Relaxed point defects in BaAl2Te4 (Cccm)

Each is one defect in a periodic cell, named by the atoms that it adds and removes. Nearby atoms may have rearranged, and its site needn't be the most stable one. Unless it was free, the lattice is the bulk crystal's, which may come from another functional.

Al in place of one Te atom (Al17Ba8Te31, charge +3), relaxed in r2SCAN+rVV10:
56
Lattice="13.4396 0 0 6.7198 -12.0981 0 6.7198 0 -12.134" pbc="T T T"
Al 17.088 -9.343 -12.12
Al 13.564 -9.161 -12.129
Te 18.327 -6.983 -12.132
Te 8.251 -1.094 -12.13
Te 21.664 -9.074 -10.232
Te 15.326 -9.268 -10.149
Te 11.682 -3.012 -10.076
Te 18.312 -2.971 -10.096
Ba 16.666 -6.081 -9.064
Ba 6.702 -0.071 -9.053
Ba 10.16 -6.066 -9.027
Ba 13.353 -0.119 -8.873
Te 11.773 -9.12 -8.125
Te 18.487 -9.115 -8.102
Te 8.368 -3.098 -8.129
Te 15.028 -3.104 -8.07
Te 15.092 -11.159 -6.089
Te 21.813 -11.153 -6.069
Al 10.085 -9.173 -6.086
Al 16.795 -9.176 -6.071
Al 13.435 -9.083 -6.077
Al 20.15 -9.084 -6.056
Te 8.417 -7.113 -6.104
Te 18.404 -5.125 -6.13
Al 6.662 -3.146 -6.13
Al 10.008 -3.063 -6.067
Al 16.727 -3.063 -6.061
Te 4.991 -1.079 -6.135
Te 15.139 -7.108 -6.026
Te 11.68 -5.128 -6.024
Al 13.379 -3.151 -6.016
Te 11.711 -1.08 -5.99
Te 8.295 -3.117 -4.065
Te 18.453 -9.15 -4.021
Te 11.755 -9.118 -4.042
Te 15.071 -3.126 -4.008
Ba 6.655 -0.122 -3.265
Ba 9.963 -6.096 -3.08
Ba 16.918 -6.075 -3.118
Ba 13.457 -0.065 -3.09
Te 4.972 -3.013 -2.062
Te 8.619 -9.291 -1.964
Te 11.596 -2.982 -2.05
Te 14.95 -9.09 -1.932
Te 18.543 -11.203 -0.018
Al 13.115 -10.166 0.001
Al 16.864 -9.255 -0.016
Al 14.139 -7.412 -0.02
Te 5.034 -7.185 0
Te 15.094 -4.995 -0.019
Te 8.366 -4.945 -0.009
Al 6.596 -3.054 0
Al 13.21 -3.08 -0.006
Al 3.423 -2.834 -0.005
Al 9.957 -2.841 -0.008
Te 8.055 -0.82 -0.004

Al in place of one Te atom (Al17Ba8Te31, charge +5), loosely relaxed in r2SCAN+rVV10:
56
Lattice="13.4396 0 0 6.7198 -12.0981 0 6.7198 0 -12.134" pbc="T T T"
Te 18.616 -11.129 -12.091
Te 15.259 -5.095 -12.085
Te 21.928 -5.019 -12.116
Al 13.501 -3.135 -12.062
Al 16.853 -2.954 -12.074
Al 20.215 -3.036 -12.072
Al 10.145 -2.934 -12.063
Te 15.098 -1.005 -12.056
Te 11.755 -7.165 -12.046
Te 18.549 -7.01 -12.045
Te 8.418 -0.929 -12.038
Al 11.296 -9.223 -10.357
Te 22.022 -9.111 -10.123
Te 11.818 -3.06 -10.041
Te 18.538 -2.962 -10.048
Ba 16.943 -5.904 -9.022
Ba 9.916 -5.793 -8.976
Ba 13.449 -0.127 -9.007
Ba 6.837 -0.144 -8.949
Te 15.218 -3.017 -8.077
Te 18.572 -9.06 -7.988
Te 11.982 -8.84 -7.959
Te 8.488 -2.921 -7.985
Te 21.938 -11.122 -6.144
Al 16.842 -9.114 -6.055
Te 11.792 -5.064 -6.062
Al 13.513 -3.106 -6.084
Te 15.267 -11.177 -5.986
Al 10.057 -9.081 -6.025
Al 20.311 -9.053 -6.016
Te 8.466 -7.012 -5.992
Te 15.25 -7.033 -6.014
Te 18.554 -5.054 -6.012
Al 6.79 -3.058 -5.977
Al 10.175 -2.956 -5.958
Al 16.884 -2.983 -6.049
Te 5.127 -0.98 -6.002
Te 11.895 -0.998 -5.982
Al 13.731 -9.101 -5.817
Te 11.8 -9.12 -4.08
Te 15.182 -3.14 -4.047
Te 8.467 -3.043 -3.958
Te 18.62 -9.157 -3.911
Ba 13.765 -0.219 -3.115
Ba 10.23 -5.91 -3.028
Ba 16.865 -5.927 -3.029
Ba 6.786 -0.139 -3.007
Te 14.921 -8.944 -2.277
Te 8.581 -9.121 -2.174
Te 5.104 -3.056 -1.952
Te 11.823 -2.941 -1.96
Al 6.164 -9.019 -1.368
Al 16.556 -9.158 -0.415
Al 10.45 -9.104 -0.423
Te 18.441 -11.1 -0.083
Al 13.494 -9.022 -0.063

Al in place of one Te atom (Al17Ba8Te31, charge -1), loosely relaxed in r2SCAN+rVV10:
56
Lattice="13.4396 0 0 6.7198 -12.0981 0 6.7198 0 -12.134" pbc="T T T"
Al 23.562 -9.203 -12.132
Al 20.121 -8.944 -12.131
Te 11.873 -7.243 -12.057
Te 15.167 -5.075 -12.124
Al 13.424 -3.121 -12.122
Al 10.094 -2.935 -12.124
Te 8.345 -0.986 -12.118
Te 18.385 -10.913 -12.049
Al 13.637 -9.382 -12.025
Al 16.603 -8.796 -11.994
Te 21.841 -9.076 -10.122
Te 11.757 -3.02 -10.09
Te 18.475 -3.019 -10.125
Al 15.062 -9.042 -9.831
Ba 20.13 -12.073 -9.153
Ba 13.3 -12.048 -9.124
Ba 10.094 -6.065 -9.143
Ba 16.904 -6.087 -9.102
Te 18.47 -9.098 -8.13
Te 11.79 -9.027 -8.123
Te 8.392 -2.996 -8.103
Te 15.138 -3.043 -8.101
Te 15.044 -11.115 -6.066
Te 21.806 -11.104 -6.138
Al 10.077 -9.115 -6.109
Al 16.772 -9.148 -6.121
Al 13.468 -8.985 -6.106
Al 20.153 -9.026 -6.099
Te 8.419 -7.037 -6.114
Te 11.695 -5.049 -6.094
Al 6.727 -3.062 -6.064
Al 13.444 -3.098 -6.084
Al 16.792 -2.982 -6.056
Al 10.073 -2.95 -6.08
Te 11.821 -0.998 -6.091
Te 15.199 -7.019 -6.035
Te 18.457 -5.047 -6.046
Te 5.061 -0.996 -6.046
Te 18.456 -9.123 -4.09
Te 11.76 -9.045 -4.091
Te 15.104 -3.067 -4.036
Te 8.403 -2.981 -4.039
Ba 20.213 -12.086 -3.072
Ba 10.034 -6.08 -3.062
Ba 13.366 -12.043 -2.986
Ba 16.89 -6.112 -2.978
Te 8.428 -9.1 -2.115
Te 15.123 -9.072 -2.006
Te 5.042 -3.028 -2.026
Te 11.763 -3.035 -2.05
Te 18.418 -11.277 -0.127
Te 11.808 -6.882 -0.091
Te 15.209 -5.031 -0.017
Al 13.438 -3.085 -0.019
Al 10.079 -2.979 -0.022
Te 8.314 -1.029 -0.007

Al in place of one Te atom (Al17Ba8Te31, charge -3), loosely relaxed in r2SCAN+rVV10:
56
Lattice="13.4396 0 0 6.7198 -12.0981 0 6.7198 0 -12.134" pbc="T T T"
Te 18.486 -11.037 -12.103
Al 13.66 -9.109 -11.796
Al 16.507 -9.015 -11.69
Te 21.83 -9.078 -10.132
Te 11.757 -3.025 -10.131
Te 18.46 -2.936 -10.132
Al 14.977 -8.886 -9.64
Ba 20.136 -12.07 -9.165
Ba 13.561 -11.947 -9.172
Ba 10.122 -6.082 -9.177
Ba 16.823 -6.12 -9.166
Te 18.423 -9.129 -8.152
Te 11.817 -9.024 -8.165
Te 8.412 -3.019 -8.109
Te 15.115 -3.038 -8.107
Al 10.07 -9.123 -6.165
Te 21.777 -11.105 -6.118
Al 16.756 -9.136 -6.126
Al 13.471 -8.997 -6.142
Al 20.135 -9.008 -6.141
Te 8.424 -7.024 -6.126
Te 11.703 -5.055 -6.072
Te 18.436 -5.044 -6.063
Al 6.72 -3.073 -6.087
Al 13.439 -3.087 -6.075
Al 10.074 -2.967 -6.069
Al 16.799 -2.957 -6.084
Te 5.086 -0.987 -6.103
Te 11.804 -0.999 -6.077
Te 15.053 -11.123 -5.991
Te 15.173 -7.014 -5.997
Te 11.732 -9.062 -4.127
Te 18.465 -9.064 -4.1
Te 8.386 -3.022 -4.047
Te 15.122 -3.008 -4.05
Ba 13.323 -12.053 -2.99
Ba 20.183 -11.989 -3.017
Ba 10.029 -6.157 -2.996
Ba 16.803 -6.106 -2.988
Te 5.048 -3.065 -2.052
Te 11.771 -3.029 -2.079
Te 8.447 -9.114 -1.952
Te 15.096 -9.107 -2.041
Te 18.486 -11.162 -0.046
Al 16.814 -9.176 -0.034
Al 13.385 -8.995 -0.015
Te 4.967 -7.114 -0.046
Te 11.758 -6.983 -0.035
Te 8.456 -5.044 -0.009
Te 15.132 -5.033 -0.004
Al 6.731 -3.088 -0.023
Al 3.355 -2.981 -0.027
Al 13.42 -3.043 -0.022
Al 10.084 -2.946 -0.049
Te 1.663 -0.991 -0.045
Te 8.334 -0.986 -0.04

Al in place of one Te atom (Al17Ba8Te31, charge +2, atomic moments summing to 0.4 μB), relaxed in r2SCAN+rVV10:
56
Lattice="13.4396 0 0 6.7198 -12.0981 0 6.7198 0 -12.134" pbc="T T T"
Al 16.734 -9.485 -12.125
Te 11.698 -7.107 -12.132
Te 8.29 -1.093 -12.13
Te 14.959 -0.949 -12.129
Te 21.766 -8.989 -10.158
Te 15.098 -9.167 -10.099
Te 11.739 -3.022 -10.091
Te 18.377 -3.039 -10.098
Ba 16.715 -6.089 -9.073
Ba 6.671 -0.067 -9.054
Ba 10.151 -6.072 -9.015
Ba 13.459 -0.071 -9.014
Te 11.757 -9.127 -8.076
Te 18.469 -9.141 -8.131
Te 8.39 -3.08 -8.117
Te 15.085 -3.084 -8.081
Te 15.081 -11.163 -6.068
Te 21.804 -11.162 -6.075
Al 10.07 -9.181 -6.054
Al 16.784 -9.182 -6.091
Al 20.146 -9.089 -6.087
Te 8.413 -7.111 -6.078
Te 15.134 -7.109 -6.057
Te 18.433 -5.107 -6.122
Al 6.697 -3.129 -6.105
Al 10.049 -3.035 -6.071
Al 16.769 -3.035 -6.059
Te 5.038 -1.057 -6.066
Te 11.764 -1.061 -6.066
Al 13.426 -9.086 -6.044
Te 11.708 -5.11 -6.028
Al 13.417 -3.137 -6.044
Te 18.455 -9.145 -4.064
Te 8.346 -3.092 -4.059
Te 11.736 -9.134 -4.005
Te 15.097 -3.099 -4.022
Ba 9.998 -6.102 -3.074
Ba 16.901 -6.077 -3.124
Ba 6.742 -0.066 -3.124
Ba 13.404 -0.075 -3.085
Te 8.392 -9.183 -2.027
Te 15.079 -8.991 -2.022
Te 11.66 -3.057 -2.046
Te 5.031 -3.024 -2.049
Te 18.49 -11.182 -0.01
Al 12.667 -9.938 0
Al 16.825 -9.207 -0.013
Al 6.704 -9.095 0
Al 14.172 -7.521 -0.033
Te 11.616 -7.155 -0.013
Te 8.41 -5.061 -0.005
Te 15.117 -5.034 -0.009
Al 6.691 -3.102 0.001
Al 13.275 -3.112 -0.004
Al 3.448 -2.873 -0.007
Al 9.995 -2.941 -0.006

Al in place of one Te atom (Al17Ba8Te31, charge +4, atomic moments summing to 0.5 μB), loosely relaxed in r2SCAN+rVV10:
56
Lattice="13.4396 0 0 6.7198 -12.0981 0 6.7198 0 -12.134" pbc="T T T"
Te 18.596 -11.145 -12.117
Te 18.489 -7.031 -12.128
Te 15.238 -5.078 -12.073
Te 21.946 -5.027 -12.096
Al 13.497 -3.113 -12.064
Al 20.224 -3.052 -12.092
Al 16.856 -2.962 -12.084
Al 10.137 -2.926 -12.072
Te 15.118 -1.004 -12.054
Te 11.77 -7.197 -12.034
Te 8.402 -0.936 -12.048
Al 11.334 -9.321 -10.248
Te 21.983 -9.096 -10.152
Te 18.55 -2.977 -10.06
Te 11.81 -3.03 -10.046
Ba 16.948 -5.982 -9.019
Ba 10.007 -5.887 -8.988
Ba 13.466 -0.056 -9.04
Ba 6.807 -0.062 -8.946
Te 15.218 -3.027 -8.079
Te 18.549 -9.077 -7.987
Te 8.486 -2.946 -8.005
Te 12.062 -8.863 -7.74
Te 21.935 -11.106 -6.133
Al 13.515 -3.103 -6.081
Al 10.075 -9.074 -5.951
Al 16.835 -9.114 -6.026
Al 20.298 -9.038 -6.023
Te 8.475 -7.006 -6.005
Te 15.288 -7.003 -5.957
Te 11.787 -5.057 -6.044
Te 18.551 -5.05 -6.014
Al 6.79 -3.055 -5.988
Al 16.883 -2.98 -6.043
Al 10.177 -2.946 -5.978
Te 5.129 -0.976 -5.995
Te 11.9 -0.991 -6.023
Te 15.216 -11.141 -5.936
Al 13.717 -9.027 -5.638
Te 15.182 -3.13 -4.042
Te 8.474 -3.004 -3.975
Te 11.724 -9.095 -3.867
Te 18.6 -9.129 -3.935
Ba 13.717 -0.216 -3.131
Ba 10.165 -5.877 -3.036
Ba 16.885 -5.942 -3.002
Ba 6.792 -0.133 -2.972
Te 8.482 -9.095 -2.318
Te 14.949 -8.932 -2.244
Te 5.104 -3.049 -1.958
Te 11.823 -2.964 -1.973
Al 6.135 -9.056 -1.345
Al 10.648 -9.147 -0.96
Al 16.584 -9.182 -0.367
Te 18.451 -11.156 -0.179
Al 13.477 -9.018 -0.035

Al in place of one Te atom (Al17Ba8Te31, charge -2, atomic moments summing to 0.2 μB), loosely relaxed in r2SCAN+rVV10:
56
Lattice="13.4396 0 0 6.7198 -12.0981 0 6.7198 0 -12.134" pbc="T T T"
Te 18.478 -11.011 -12.112
Al 13.618 -9.148 -11.865
Al 16.59 -8.98 -11.81
Te 21.833 -9.07 -10.131
Te 11.751 -3.018 -10.115
Te 18.466 -2.997 -10.125
Al 15.037 -8.998 -9.715
Ba 20.133 -12.061 -9.158
Ba 13.446 -11.973 -9.158
Ba 10.098 -6.076 -9.167
Ba 16.804 -6.132 -9.142
Te 18.457 -9.098 -8.139
Te 11.801 -9.023 -8.143
Te 8.399 -3.001 -8.106
Te 15.121 -3.035 -8.105
Te 21.789 -11.101 -6.117
Al 10.071 -9.116 -6.136
Al 16.759 -9.132 -6.138
Al 13.463 -8.995 -6.123
Al 20.144 -9.012 -6.116
Te 8.418 -7.027 -6.102
Te 11.699 -5.046 -6.073
Te 18.44 -5.041 -6.071
Al 6.719 -3.067 -6.079
Al 13.436 -3.082 -6.079
Al 10.07 -2.955 -6.074
Al 16.792 -2.964 -6.074
Te 5.072 -0.99 -6.083
Te 11.805 -0.992 -6.072
Te 15.055 -11.115 -6.015
Te 15.17 -7.015 -6.011
Te 11.742 -9.062 -4.106
Te 18.45 -9.081 -4.102
Te 8.389 -3.013 -4.045
Te 15.108 -3.018 -4.048
Ba 13.368 -12.047 -2.995
Ba 20.187 -12.013 -3.026
Ba 10.04 -6.133 -3.021
Ba 16.825 -6.097 -2.992
Te 11.76 -3.03 -2.061
Te 8.434 -9.095 -1.991
Te 15.106 -9.084 -2.035
Te 5.04 -3.034 -2.041
Te 18.46 -11.18 -0.07
Al 16.818 -9.168 -0.024
Al 13.399 -8.977 -0.014
Te 5.012 -7.127 -0.01
Te 11.771 -6.958 -0.043
Te 8.443 -5.049 -0.009
Te 15.162 -5.028 -0.015
Al 6.715 -3.09 -0.009
Al 13.422 -3.064 -0.019
Al 3.358 -2.956 -0.014
Al 10.084 -2.963 -0.029
Te 1.637 -0.988 -0.015
Te 8.336 -1.005 -0.019

Al in place of one Ba atom (Al17Ba7Te32, charge +1), relaxed in r2SCAN+rVV10:
56
Lattice="13.4396 0 0 6.7198 -12.0981 0 6.7198 0 -12.134" pbc="T T T"
Al 20.208 -9.16 -12.119
Te 11.647 -7.041 -12.097
Te 15.223 -5.114 -12.105
Al 13.446 -3.189 -12.129
Al 16.831 -2.992 -12.076
Al 20.155 -3.031 -12.086
Te 8.408 -1.008 -12.087
Al 23.586 -9.212 -11.88
Te 25.549 -11.089 -11.462
Te 15.173 -8.732 -10.174
Te 11.747 -3.099 -10.131
Te 18.498 -2.842 -10.073
Te 21.79 -9.099 -10.003
Al 13.446 -10.424 -9.123
Ba 9.808 -5.886 -9.096
Ba 17.082 -5.89 -9.112
Ba 13.44 -0.134 -9.096
Te 18.537 -9.102 -8.22
Te 11.699 -8.752 -8.06
Te 15.142 -3.106 -8.064
Te 8.39 -2.855 -8.119
Te 14.772 -11.099 -6.78
Al 16.728 -9.217 -6.357
Te 21.819 -11.204 -6.07
Al 20.111 -9.157 -6.097
Al 13.419 -8.87 -6.051
Te 15.235 -7.046 -6.121
Te 11.676 -5.124 -6.104
Al 13.436 -3.185 -6.072
Al 6.728 -3.027 -6.11
Al 10.057 -3.006 -6.117
Te 5.029 -1.006 -6.097
Te 8.391 -7.163 -5.989
Te 18.509 -5.068 -6.011
Al 16.812 -3.007 -6.015
Te 11.831 -1.075 -6.049
Al 10.035 -9.223 -5.946
Te 18.275 -9.375 -4.208
Te 8.413 -3.029 -4.062
Te 11.825 -9.119 -4.009
Te 15.089 -3.182 -4.024
Ba 6.662 -0.14 -3.06
Ba 16.798 -6.195 -3.041
Ba 10.085 -6.024 -3.04
Ba 13.506 -0.139 -2.999
Te 8.346 -9.125 -2.092
Te 5.074 -3.185 -2.045
Te 11.751 -3.029 -1.998
Te 15.312 -9.378 -1.888
Al 10.122 -9.227 -0.141
Al 6.746 -8.859 -0.055
Te 11.762 -7.169 -0.09
Te 15.107 -5.066 -0.067
Te 11.783 -11.206 -0.007
Al 3.358 -3.004 -0.047
Te 8.325 -1.072 -0.006
